Relaxed structures from a DFT study of Ge on Ru's site at the coherent twin boundary on (10-12) in Ru (P63/mmc)

They can include metastable forms and reference structures, such as a clean host or a free molecule. Learned potentials proposed many of the starting structures, and made any amorphous part.

A guest at one site (GeRu263), relaxed in r2SCAN:
264
Lattice="8.1128 -6.3332 0 8.1128 6.3332 0 0 0 34.8499" pbc="T T T"
Ru 2.705 -0.399 0.462
Ru 5.409 -0.398 0.465
Ru 8.114 -0.398 0.466
Ru 10.816 -0.398 0.466
Ru 13.521 -0.398 0.465
Ru 8.112 5.934 0.462
Ru 5.408 -4.146 0.985
Ru 8.114 -4.149 0.982
Ru 10.816 -4.149 0.982
Ru 5.409 2.187 0.985
Ru 8.113 2.184 0.984
Ru 10.817 2.184 0.984
Ru 4.054 -2.139 2.021
Ru 6.763 -2.139 2.021
Ru 9.465 -2.132 2.035
Ru 12.167 -2.139 2.021
Ru 6.763 4.194 2.021
Ru 9.465 4.193 2.02
Ru 1.352 0.461 2.569
Ru 4.055 0.453 2.559
Ru 6.761 0.455 2.563
Ru 9.465 0.456 2.571
Ru 12.169 0.455 2.563
Ru 14.875 0.453 2.559
Ru 5.407 -3.862 3.619
Ru 8.115 -3.859 3.623
Ru 10.814 -3.859 3.623
Ru 5.41 2.471 3.619
Ru 8.112 2.472 3.618
Ru 10.818 2.472 3.618
Ru 2.706 -1.271 4.112
Ru 5.408 -1.27 4.11
Ru 8.111 -1.277 4.122
Ru 10.818 -1.277 4.122
Ru 13.522 -1.27 4.11
Ru 8.112 5.062 4.112
Ru 1.352 0.721 5.191
Ru 4.055 0.723 5.192
Ru 6.764 0.717 5.196
Ru 9.465 0.713 5.207
Ru 12.166 0.717 5.196
Ru 14.875 0.723 5.192
Ru 4.048 -3.042 5.734
Ru 6.766 -3.032 5.718
Ru 9.465 -3.023 5.748
Ru 12.164 -3.032 5.718
Ru 6.769 3.291 5.734
Ru 9.465 3.299 5.725
Ru 2.703 -1.036 6.694
Ru 5.399 -1.049 6.675
Ru 8.116 -1.031 6.714
Ru 10.813 -1.031 6.714
Ru 13.531 -1.049 6.675
Ru 8.114 5.297 6.694
Ru 8.111 -4.657 7.325
Ru 2.706 1.676 7.325
Ru 5.4 1.707 7.334
Ru 8.109 1.692 7.316
Ru 10.821 1.692 7.316
Ru 13.53 1.707 7.334
Ru 9.465 -2.767 8.64
Ru 4.058 -2.747 8.64
Ru 6.775 -2.744 8.64
Ru 12.155 -2.744 8.64
Ru 1.352 -0.162 8.64
Ru 4.082 -0.161 8.64
Ru 6.671 -0.154 8.64
Ru 12.259 -0.154 8.64
Ru 14.848 -0.161 8.64
Ge 9.465 -0.094 8.64
Ru 6.759 3.586 8.64
Ru 9.465 3.594 8.64
Ru 5.4 1.707 9.945
Ru 13.53 1.707 9.945
Ru 8.111 -4.657 9.954
Ru 2.706 1.676 9.954
Ru 8.109 1.692 9.963
Ru 10.821 1.692 9.963
Ru 2.703 -1.036 10.585
Ru 5.399 -1.049 10.604
Ru 8.116 -1.031 10.565
Ru 10.813 -1.031 10.565
Ru 13.531 -1.049 10.604
Ru 8.114 5.297 10.585
Ru 4.048 -3.042 11.546
Ru 9.465 -3.023 11.532
Ru 6.769 3.291 11.546
Ru 6.766 -3.032 11.561
Ru 12.164 -3.032 11.561
Ru 9.465 3.299 11.554
Ru 1.352 0.721 12.088
Ru 4.055 0.723 12.087
Ru 6.764 0.717 12.084
Ru 9.465 0.713 12.072
Ru 12.166 0.717 12.084
Ru 14.875 0.723 12.087
Ru 2.706 -1.271 13.167
Ru 5.408 -1.27 13.169
Ru 8.111 -1.277 13.157
Ru 10.818 -1.277 13.157
Ru 13.522 -1.27 13.169
Ru 8.112 5.062 13.167
Ru 5.407 -3.862 13.66
Ru 8.115 -3.859 13.656
Ru 10.814 -3.859 13.656
Ru 5.41 2.471 13.66
Ru 8.112 2.472 13.661
Ru 10.818 2.472 13.661
Ru 1.352 0.461 14.711
Ru 4.055 0.453 14.72
Ru 6.761 0.455 14.716
Ru 9.465 0.456 14.708
Ru 12.169 0.455 14.716
Ru 14.875 0.453 14.72
Ru 9.465 -2.132 15.245
Ru 4.054 -2.139 15.258
Ru 6.763 -2.139 15.258
Ru 12.167 -2.139 15.258
Ru 6.763 4.194 15.258
Ru 9.465 4.193 15.259
Ru 5.408 -4.146 16.294
Ru 8.114 -4.149 16.298
Ru 10.816 -4.149 16.298
Ru 5.409 2.187 16.294
Ru 8.113 2.184 16.295
Ru 10.817 2.184 16.295
Ru 2.705 -0.399 16.818
Ru 5.409 -0.398 16.814
Ru 8.114 -0.398 16.813
Ru 10.816 -0.398 16.813
Ru 13.521 -0.398 16.814
Ru 8.112 5.934 16.818
Ru 4.057 -2.419 17.883
Ru 6.761 -2.416 17.881
Ru 9.465 -2.418 17.877
Ru 12.169 -2.416 17.881
Ru 6.761 3.915 17.883
Ru 9.465 3.919 17.88
Ru 6.761 -5.001 18.401
Ru 9.465 -5.002 18.401
Ru 4.056 1.332 18.401
Ru 6.761 1.332 18.4
Ru 9.465 1.333 18.401
Ru 12.169 1.332 18.4
Ru 2.704 -0.677 19.441
Ru 5.409 -0.677 19.439
Ru 8.113 -0.677 19.438
Ru 10.817 -0.677 19.438
Ru 13.521 -0.677 19.439
Ru 8.113 5.656 19.441
Ru 5.408 -3.271 19.98
Ru 8.113 -3.27 19.98
Ru 10.817 -3.27 19.98
Ru 5.409 3.063 19.98
Ru 8.113 3.063 19.979
Ru 10.817 3.063 19.979
Ru 1.352 1.044 21.038
Ru 4.057 1.046 21.037
Ru 6.761 1.044 21.038
Ru 9.465 1.045 21.038
Ru 12.169 1.044 21.038
Ru 14.873 1.046 21.037
Ru 4.056 -1.544 21.533
Ru 6.761 -1.544 21.532
Ru 9.465 -1.544 21.531
Ru 12.169 -1.544 21.532
Ru 6.761 4.789 21.533
Ru 9.465 4.789 21.532
Ru 5.409 -3.533 22.612
Ru 8.113 -3.534 22.611
Ru 10.817 -3.534 22.611
Ru 5.408 2.8 22.612
Ru 8.113 2.799 22.612
Ru 10.817 2.799 22.612
Ru 8.113 -6.115 23.144
Ru 2.704 0.218 23.144
Ru 5.408 0.218 23.143
Ru 8.112 0.218 23.143
Ru 10.817 0.218 23.143
Ru 13.522 0.218 23.143
Ru 4.057 -1.78 24.112
Ru 6.761 -1.78 24.113
Ru 9.465 -1.78 24.111
Ru 12.169 -1.78 24.113
Ru 6.76 4.553 24.112
Ru 9.465 4.552 24.113
Ru 6.761 -4.508 24.754
Ru 9.465 -4.509 24.755
Ru 4.056 1.825 24.754
Ru 6.761 1.823 24.755
Ru 9.465 1.826 24.754
Ru 12.169 1.823 24.755
Ru 5.408 -2.656 26.065
Ru 8.114 -2.656 26.065
Ru 10.816 -2.656 26.065
Ru 2.704 -0.066 26.065
Ru 5.408 -0.066 26.065
Ru 8.113 -0.066 26.065
Ru 10.817 -0.066 26.065
Ru 13.522 -0.066 26.065
Ru 5.409 3.677 26.065
Ru 8.112 3.677 26.065
Ru 10.818 3.677 26.065
Ru 8.113 6.267 26.065
Ru 6.761 -4.508 27.375
Ru 9.465 -4.509 27.375
Ru 4.056 1.825 27.375
Ru 6.761 1.823 27.374
Ru 9.465 1.826 27.375
Ru 12.169 1.823 27.374
Ru 4.057 -1.78 28.017
Ru 6.761 -1.78 28.016
Ru 9.465 -1.78 28.018
Ru 12.169 -1.78 28.016
Ru 6.76 4.553 28.017
Ru 9.465 4.552 28.016
Ru 8.113 -6.115 28.985
Ru 2.704 0.218 28.985
Ru 5.408 0.218 28.986
Ru 8.112 0.218 28.986
Ru 10.817 0.218 28.986
Ru 13.522 0.218 28.986
Ru 5.409 -3.533 29.517
Ru 8.113 -3.534 29.518
Ru 10.817 -3.534 29.518
Ru 5.408 2.8 29.517
Ru 8.113 2.799 29.517
Ru 10.817 2.799 29.517
Ru 4.056 -1.544 30.596
Ru 6.761 -1.544 30.597
Ru 9.465 -1.544 30.598
Ru 12.169 -1.544 30.597
Ru 6.761 4.789 30.596
Ru 9.465 4.789 30.597
Ru 1.352 1.044 31.091
Ru 4.057 1.046 31.092
Ru 6.761 1.044 31.092
Ru 9.465 1.045 31.091
Ru 12.169 1.044 31.092
Ru 14.873 1.046 31.092
Ru 5.408 -3.271 32.149
Ru 8.113 -3.27 32.15
Ru 10.817 -3.27 32.15
Ru 5.409 3.063 32.149
Ru 8.113 3.063 32.15
Ru 10.817 3.063 32.15
Ru 2.704 -0.677 32.689
Ru 5.409 -0.677 32.69
Ru 8.113 -0.677 32.691
Ru 10.817 -0.677 32.691
Ru 13.521 -0.677 32.69
Ru 8.113 5.656 32.689
Ru 6.761 -5.001 33.728
Ru 9.465 -5.002 33.728
Ru 4.056 1.332 33.728
Ru 6.761 1.332 33.729
Ru 9.465 1.333 33.728
Ru 12.169 1.332 33.729
Ru 4.057 -2.419 34.246
Ru 6.761 -2.416 34.248
Ru 12.169 -2.416 34.248
Ru 6.761 3.915 34.246
Ru 9.465 3.919 34.249
Ru 9.465 -2.418 34.252

A guest at one site (GeRu263), relaxed in r2SCAN:
264
Lattice="8.1128 -6.3332 0 8.1128 6.3332 0 0 0 34.8499" pbc="T T T"
Ru 2.705 -0.401 0.45
Ru 5.407 -0.396 0.454
Ru 8.111 -0.396 0.455
Ru 10.819 -0.396 0.455
Ru 13.523 -0.396 0.454
Ru 8.112 5.932 0.45
Ru 5.409 -4.145 0.974
Ru 8.111 -4.149 0.967
Ru 10.818 -4.149 0.967
Ru 5.409 2.188 0.974
Ru 8.113 2.185 0.971
Ru 10.817 2.185 0.971
Ru 4.056 -2.139 2.01
Ru 6.759 -2.135 2.007
Ru 9.465 -2.141 2.004
Ru 12.171 -2.135 2.007
Ru 6.761 4.194 2.01
Ru 9.465 4.198 2.016
Ru 1.352 0.456 2.549
Ru 4.057 0.458 2.558
Ru 6.758 0.458 2.553
Ru 9.465 0.457 2.551
Ru 12.172 0.458 2.553
Ru 14.873 0.458 2.558
Ru 5.408 -3.86 3.609
Ru 8.11 -3.863 3.592
Ru 10.82 -3.863 3.592
Ru 5.409 2.473 3.609
Ru 8.113 2.473 3.61
Ru 10.817 2.473 3.61
Ru 2.706 -1.271 4.102
Ru 5.409 -1.272 4.103
Ru 8.11 -1.268 4.089
Ru 10.819 -1.268 4.089
Ru 13.521 -1.272 4.103
Ru 8.111 5.062 4.102
Ru 1.352 0.732 5.18
Ru 4.059 0.723 5.182
Ru 6.766 0.714 5.192
Ru 9.465 0.723 5.181
Ru 12.164 0.714 5.192
Ru 14.871 0.723 5.182
Ru 4.055 -3.037 5.72
Ru 6.765 -3.032 5.708
Ru 9.465 -3.029 5.665
Ru 12.165 -3.032 5.708
Ru 6.762 3.296 5.72
Ru 9.465 3.307 5.721
Ru 2.701 -1.041 6.685
Ru 5.408 -1.042 6.687
Ru 8.093 -1.016 6.66
Ru 10.837 -1.016 6.66
Ru 13.522 -1.042 6.687
Ru 8.116 5.292 6.685
Ru 8.104 -4.69 7.266
Ru 2.713 1.643 7.266
Ru 5.391 1.703 7.331
Ru 8.123 1.691 7.332
Ru 10.807 1.691 7.332
Ru 13.539 1.703 7.331
Ru 4.081 -2.751 8.64
Ge 9.465 -2.819 8.64
Ru 6.798 -2.717 8.64
Ru 12.132 -2.717 8.64
Ru 1.352 -0.159 8.64
Ru 4.058 -0.166 8.64
Ru 9.465 -0.231 8.64
Ru 14.872 -0.166 8.64
Ru 6.755 -0.137 8.64
Ru 12.175 -0.137 8.64
Ru 6.736 3.582 8.64
Ru 9.465 3.592 8.64
Ru 5.391 1.703 9.948
Ru 8.123 1.691 9.947
Ru 10.807 1.691 9.947
Ru 13.539 1.703 9.948
Ru 8.104 -4.69 10.013
Ru 2.713 1.643 10.013
Ru 2.701 -1.041 10.594
Ru 5.408 -1.042 10.592
Ru 8.093 -1.016 10.619
Ru 10.837 -1.016 10.619
Ru 13.522 -1.042 10.592
Ru 8.116 5.292 10.594
Ru 4.055 -3.037 11.559
Ru 6.765 -3.032 11.571
Ru 9.465 -3.029 11.614
Ru 12.165 -3.032 11.571
Ru 6.762 3.296 11.559
Ru 9.465 3.307 11.558
Ru 1.352 0.732 12.099
Ru 4.059 0.723 12.097
Ru 6.766 0.714 12.087
Ru 9.465 0.723 12.098
Ru 12.164 0.714 12.087
Ru 14.871 0.723 12.097
Ru 2.706 -1.271 13.177
Ru 5.409 -1.272 13.176
Ru 8.11 -1.268 13.19
Ru 10.819 -1.268 13.19
Ru 13.521 -1.272 13.176
Ru 8.111 5.062 13.177
Ru 5.408 -3.86 13.67
Ru 8.11 -3.863 13.687
Ru 10.82 -3.863 13.687
Ru 5.409 2.473 13.67
Ru 8.113 2.473 13.669
Ru 10.817 2.473 13.669
Ru 1.352 0.456 14.73
Ru 4.057 0.458 14.722
Ru 6.758 0.458 14.726
Ru 9.465 0.457 14.729
Ru 12.172 0.458 14.726
Ru 14.873 0.458 14.722
Ru 4.056 -2.139 15.269
Ru 6.759 -2.135 15.272
Ru 9.465 -2.141 15.275
Ru 12.171 -2.135 15.272
Ru 6.761 4.194 15.269
Ru 9.465 4.198 15.263
Ru 5.409 -4.145 16.305
Ru 8.111 -4.149 16.312
Ru 10.818 -4.149 16.312
Ru 5.409 2.188 16.305
Ru 8.113 2.185 16.308
Ru 10.817 2.185 16.308
Ru 2.705 -0.401 16.829
Ru 5.407 -0.396 16.825
Ru 8.111 -0.396 16.825
Ru 10.819 -0.396 16.825
Ru 13.523 -0.396 16.825
Ru 8.112 5.932 16.829
Ru 4.057 -2.416 17.89
Ru 6.76 -2.416 17.893
Ru 9.465 -2.416 17.892
Ru 12.17 -2.416 17.893
Ru 6.76 3.918 17.89
Ru 9.465 3.917 17.89
Ru 6.76 -5 18.411
Ru 9.465 -5.003 18.412
Ru 4.057 1.333 18.411
Ru 6.76 1.333 18.409
Ru 9.465 1.336 18.407
Ru 12.17 1.333 18.409
Ru 2.705 -0.677 19.449
Ru 5.408 -0.676 19.448
Ru 8.113 -0.676 19.448
Ru 10.817 -0.676 19.448
Ru 13.522 -0.676 19.448
Ru 8.112 5.657 19.449
Ru 5.409 -3.27 19.989
Ru 8.113 -3.27 19.988
Ru 10.817 -3.27 19.988
Ru 5.408 3.063 19.989
Ru 8.113 3.064 19.987
Ru 10.817 3.064 19.987
Ru 1.352 1.046 21.045
Ru 4.056 1.045 21.045
Ru 6.761 1.046 21.043
Ru 9.465 1.046 21.044
Ru 12.169 1.046 21.043
Ru 14.874 1.045 21.045
Ru 4.057 -1.543 21.538
Ru 6.761 -1.543 21.539
Ru 9.465 -1.543 21.539
Ru 12.169 -1.543 21.539
Ru 6.76 4.79 21.538
Ru 9.465 4.789 21.539
Ru 5.408 -3.533 22.617
Ru 8.113 -3.533 22.617
Ru 10.817 -3.533 22.617
Ru 5.409 2.8 22.617
Ru 8.112 2.8 22.616
Ru 10.818 2.8 22.616
Ru 8.113 -6.115 23.148
Ru 2.704 0.219 23.148
Ru 5.409 0.219 23.148
Ru 8.113 0.218 23.148
Ru 10.817 0.218 23.148
Ru 13.521 0.219 23.148
Ru 4.056 -1.779 24.116
Ru 6.761 -1.778 24.116
Ru 9.465 -1.778 24.117
Ru 12.169 -1.778 24.116
Ru 6.761 4.554 24.116
Ru 9.465 4.555 24.116
Ru 6.761 -4.509 24.756
Ru 9.465 -4.508 24.755
Ru 4.056 1.824 24.756
Ru 6.761 1.826 24.755
Ru 9.465 1.825 24.756
Ru 12.169 1.826 24.755
Ru 5.409 -2.656 26.065
Ru 8.112 -2.656 26.065
Ru 10.818 -2.656 26.065
Ru 2.704 -0.068 26.065
Ru 5.409 -0.067 26.065
Ru 8.113 -0.068 26.065
Ru 10.817 -0.068 26.065
Ru 13.521 -0.067 26.065
Ru 5.408 3.677 26.065
Ru 8.113 3.677 26.065
Ru 10.817 3.677 26.065
Ru 8.113 6.266 26.065
Ru 6.761 -4.509 27.373
Ru 9.465 -4.508 27.374
Ru 4.056 1.824 27.373
Ru 6.761 1.826 27.374
Ru 9.465 1.825 27.373
Ru 12.169 1.826 27.374
Ru 4.056 -1.779 28.013
Ru 6.761 -1.778 28.014
Ru 9.465 -1.778 28.013
Ru 12.169 -1.778 28.014
Ru 6.761 4.554 28.013
Ru 9.465 4.555 28.013
Ru 8.113 -6.115 28.981
Ru 2.704 0.219 28.981
Ru 5.409 0.219 28.981
Ru 8.113 0.218 28.981
Ru 10.817 0.218 28.981
Ru 13.521 0.219 28.981
Ru 5.408 -3.533 29.512
Ru 8.113 -3.533 29.512
Ru 10.817 -3.533 29.512
Ru 5.409 2.8 29.512
Ru 8.112 2.8 29.513
Ru 10.818 2.8 29.513
Ru 4.057 -1.543 30.591
Ru 6.761 -1.543 30.59
Ru 9.465 -1.543 30.59
Ru 12.169 -1.543 30.59
Ru 6.76 4.79 30.591
Ru 9.465 4.789 30.591
Ru 1.352 1.046 31.084
Ru 4.056 1.045 31.084
Ru 6.761 1.046 31.086
Ru 9.465 1.046 31.085
Ru 12.169 1.046 31.086
Ru 14.874 1.045 31.084
Ru 5.409 -3.27 32.14
Ru 8.113 -3.27 32.141
Ru 10.817 -3.27 32.141
Ru 5.408 3.063 32.14
Ru 8.113 3.064 32.142
Ru 10.817 3.064 32.142
Ru 2.705 -0.677 32.681
Ru 5.408 -0.676 32.681
Ru 8.113 -0.676 32.681
Ru 10.817 -0.676 32.681
Ru 13.522 -0.676 32.681
Ru 8.112 5.657 32.681
Ru 6.76 -5 33.718
Ru 9.465 -5.003 33.717
Ru 4.057 1.333 33.718
Ru 6.76 1.333 33.72
Ru 9.465 1.336 33.722
Ru 12.17 1.333 33.72
Ru 4.057 -2.416 34.24
Ru 6.76 -2.416 34.236
Ru 9.465 -2.416 34.237
Ru 12.17 -2.416 34.236
Ru 6.76 3.918 34.24
Ru 9.465 3.917 34.239

A guest at one site (GeRu263), relaxed in r2SCAN:
264
Lattice="8.1128 -6.3332 0 8.1128 6.3332 0 0 0 34.8499" pbc="T T T"
Ru 2.705 -0.41 0.459
Ru 5.408 -0.409 0.462
Ru 8.113 -0.409 0.461
Ru 10.818 -0.409 0.462
Ru 13.52 -0.41 0.459
Ru 8.113 5.928 0.466
Ru 5.409 -4.158 0.978
Ru 8.113 -4.16 0.979
Ru 10.816 -4.158 0.978
Ru 5.409 2.173 0.977
Ru 8.113 2.178 0.983
Ru 10.816 2.173 0.977
Ru 4.061 -2.151 2.014
Ru 6.762 -2.151 2.02
Ru 9.464 -2.151 2.02
Ru 12.165 -2.151 2.014
Ru 6.76 4.183 2.015
Ru 9.465 4.183 2.015
Ru 1.351 0.443 2.559
Ru 4.059 0.444 2.561
Ru 6.758 0.441 2.556
Ru 9.468 0.441 2.556
Ru 12.166 0.444 2.561
Ru 14.874 0.443 2.559
Ru 5.408 -3.877 3.612
Ru 8.113 -3.872 3.612
Ru 10.817 -3.877 3.612
Ru 5.408 2.464 3.618
Ru 8.113 2.456 3.612
Ru 10.817 2.464 3.618
Ru 2.707 -1.284 4.104
Ru 5.416 -1.293 4.126
Ru 8.113 -1.283 4.118
Ru 10.81 -1.293 4.126
Ru 13.519 -1.284 4.104
Ru 8.113 5.043 4.116
Ru 1.347 0.677 5.185
Ru 4.058 0.708 5.187
Ru 6.761 0.705 5.194
Ru 9.465 0.705 5.194
Ru 12.167 0.708 5.187
Ru 14.879 0.677 5.185
Ru 4.059 -3.041 5.714
Ru 6.76 -3.034 5.71
Ru 9.465 -3.034 5.71
Ru 12.167 -3.041 5.714
Ru 6.759 3.281 5.707
Ru 9.467 3.281 5.707
Ru 2.709 -1.049 6.68
Ru 5.414 -1.048 6.705
Ru 8.113 -1.039 6.693
Ru 10.811 -1.048 6.705
Ru 13.516 -1.049 6.68
Ru 8.113 5.248 6.677
Ge 8.113 -4.543 7.34
Ru 2.747 1.703 7.338
Ru 5.385 1.7 7.335
Ru 8.113 1.71 7.343
Ru 10.841 1.7 7.335
Ru 13.478 1.703 7.338
Ru 4.047 -2.748 8.644
Ru 12.179 -2.748 8.644
Ru 4.045 -0.161 8.637
Ru 12.18 -0.161 8.637
Ru 1.356 -0.123 8.609
Ru 6.772 -0.127 8.638
Ru 9.453 -0.127 8.638
Ru 14.869 -0.123 8.609
Ru 6.738 -2.683 8.714
Ru 9.488 -2.683 8.714
Ru 6.762 3.596 8.652
Ru 9.464 3.596 8.652
Ru 8.113 -4.671 10
Ru 2.705 1.702 9.958
Ru 5.407 1.694 9.959
Ru 8.113 1.709 9.955
Ru 10.819 1.694 9.959
Ru 13.52 1.702 9.958
Ru 2.692 -1.018 10.581
Ru 5.416 -1.025 10.585
Ru 8.113 -1.03 10.585
Ru 10.809 -1.025 10.585
Ru 13.534 -1.018 10.581
Ru 8.113 5.33 10.565
Ru 4.054 -3.016 11.558
Ru 6.76 -3.019 11.56
Ru 9.466 -3.019 11.56
Ru 12.172 -3.016 11.558
Ru 6.762 3.319 11.552
Ru 9.463 3.319 11.552
Ru 1.354 0.727 12.103
Ru 4.054 0.735 12.086
Ru 6.759 0.735 12.097
Ru 9.467 0.735 12.097
Ru 12.172 0.735 12.086
Ru 14.871 0.727 12.103
Ru 2.704 -1.257 13.161
Ru 5.407 -1.258 13.164
Ru 8.113 -1.26 13.164
Ru 10.819 -1.258 13.164
Ru 13.521 -1.257 13.161
Ru 8.113 5.067 13.165
Ru 8.113 -3.852 13.667
Ru 5.408 -3.848 13.666
Ru 10.818 -3.848 13.666
Ru 5.41 2.481 13.661
Ru 8.113 2.488 13.657
Ru 10.815 2.481 13.661
Ru 1.353 0.463 14.723
Ru 4.057 0.462 14.72
Ru 6.761 0.463 14.721
Ru 9.465 0.463 14.721
Ru 12.169 0.462 14.72
Ru 14.872 0.463 14.723
Ru 4.056 -2.129 15.259
Ru 6.76 -2.131 15.26
Ru 9.466 -2.131 15.26
Ru 12.17 -2.129 15.259
Ru 6.762 4.202 15.261
Ru 9.464 4.202 15.261
Ru 5.409 -4.139 16.299
Ru 8.113 -4.139 16.299
Ru 10.817 -4.139 16.299
Ru 5.409 2.195 16.296
Ru 8.113 2.191 16.302
Ru 10.817 2.195 16.296
Ru 2.704 -0.39 16.817
Ru 5.408 -0.391 16.818
Ru 8.113 -0.388 16.816
Ru 10.817 -0.391 16.818
Ru 13.522 -0.39 16.817
Ru 8.113 5.941 16.818
Ru 4.056 -2.412 17.884
Ru 6.761 -2.411 17.883
Ru 9.465 -2.411 17.883
Ru 12.17 -2.412 17.884
Ru 6.76 3.921 17.883
Ru 9.465 3.921 17.883
Ru 6.761 -4.996 18.404
Ru 9.465 -4.996 18.404
Ru 4.057 1.337 18.403
Ru 6.76 1.335 18.404
Ru 9.466 1.335 18.404
Ru 12.169 1.337 18.403
Ru 2.704 -0.673 19.442
Ru 5.409 -0.672 19.44
Ru 8.113 -0.673 19.442
Ru 10.817 -0.672 19.44
Ru 13.521 -0.673 19.442
Ru 8.113 5.661 19.441
Ru 5.409 -3.267 19.982
Ru 8.113 -3.266 19.981
Ru 10.817 -3.267 19.982
Ru 5.408 3.068 19.981
Ru 8.113 3.067 19.982
Ru 10.817 3.068 19.981
Ru 1.352 1.047 21.039
Ru 4.056 1.048 21.04
Ru 6.76 1.048 21.039
Ru 9.465 1.048 21.039
Ru 12.169 1.048 21.04
Ru 14.874 1.047 21.039
Ru 4.057 -1.542 21.534
Ru 6.761 -1.542 21.534
Ru 9.465 -1.542 21.534
Ru 12.169 -1.542 21.534
Ru 6.761 4.791 21.534
Ru 9.465 4.791 21.534
Ru 5.408 -3.532 22.612
Ru 8.113 -3.532 22.613
Ru 10.817 -3.532 22.612
Ru 5.408 2.801 22.612
Ru 8.113 2.801 22.612
Ru 10.817 2.801 22.612
Ru 8.113 -6.114 23.142
Ru 2.704 0.219 23.144
Ru 5.409 0.219 23.142
Ru 8.113 0.218 23.144
Ru 10.817 0.219 23.142
Ru 13.522 0.219 23.144
Ru 4.056 -1.779 24.113
Ru 6.76 -1.779 24.113
Ru 9.465 -1.779 24.113
Ru 12.169 -1.779 24.113
Ru 6.761 4.554 24.113
Ru 9.465 4.554 24.113
Ru 6.761 -4.51 24.755
Ru 9.465 -4.51 24.755
Ru 4.056 1.823 24.755
Ru 6.761 1.823 24.754
Ru 9.465 1.823 24.754
Ru 12.169 1.823 24.755
Ru 5.409 -2.658 26.063
Ru 8.113 -2.658 26.063
Ru 10.817 -2.658 26.063
Ru 2.704 -0.07 26.062
Ru 5.409 -0.069 26.065
Ru 8.113 -0.069 26.062
Ru 10.817 -0.069 26.065
Ru 13.521 -0.07 26.062
Ru 5.409 3.674 26.063
Ru 8.113 3.674 26.063
Ru 10.817 3.674 26.063
Ru 8.113 6.264 26.066
Ru 6.76 -4.511 27.374
Ru 9.465 -4.511 27.374
Ru 4.056 1.821 27.374
Ru 6.761 1.821 27.373
Ru 9.465 1.821 27.373
Ru 12.17 1.821 27.374
Ru 4.056 -1.785 28.015
Ru 6.761 -1.786 28.015
Ru 9.465 -1.786 28.015
Ru 12.169 -1.785 28.015
Ru 6.761 4.549 28.015
Ru 9.465 4.549 28.015
Ru 8.113 -6.121 28.983
Ru 2.704 0.213 28.984
Ru 5.409 0.212 28.981
Ru 8.113 0.213 28.984
Ru 10.817 0.212 28.981
Ru 13.521 0.213 28.984
Ru 5.409 -3.54 29.515
Ru 8.113 -3.54 29.514
Ru 10.817 -3.54 29.515
Ru 5.408 2.794 29.515
Ru 8.113 2.792 29.514
Ru 10.817 2.794 29.515
Ru 4.057 -1.551 30.594
Ru 6.761 -1.551 30.594
Ru 9.464 -1.551 30.594
Ru 12.169 -1.551 30.594
Ru 6.761 4.782 30.594
Ru 9.465 4.782 30.594
Ru 1.353 1.037 31.089
Ru 4.056 1.038 31.088
Ru 6.76 1.037 31.088
Ru 9.465 1.037 31.088
Ru 12.169 1.038 31.088
Ru 14.873 1.037 31.089
Ru 5.408 -3.277 32.147
Ru 8.113 -3.277 32.146
Ru 10.817 -3.277 32.147
Ru 5.408 3.056 32.145
Ru 8.113 3.055 32.147
Ru 10.817 3.056 32.145
Ru 2.703 -0.684 32.687
Ru 5.409 -0.686 32.687
Ru 8.113 -0.681 32.689
Ru 10.816 -0.686 32.687
Ru 13.522 -0.684 32.687
Ru 8.113 5.648 32.687
Ru 6.761 -5.011 33.724
Ru 9.464 -5.011 33.724
Ru 4.057 1.322 33.724
Ru 6.761 1.321 33.722
Ru 9.464 1.321 33.722
Ru 12.169 1.322 33.724
Ru 4.057 -2.428 34.243
Ru 6.76 -2.428 34.245
Ru 9.466 -2.428 34.245
Ru 12.169 -2.428 34.243
Ru 6.761 3.905 34.243
Ru 9.465 3.905 34.243
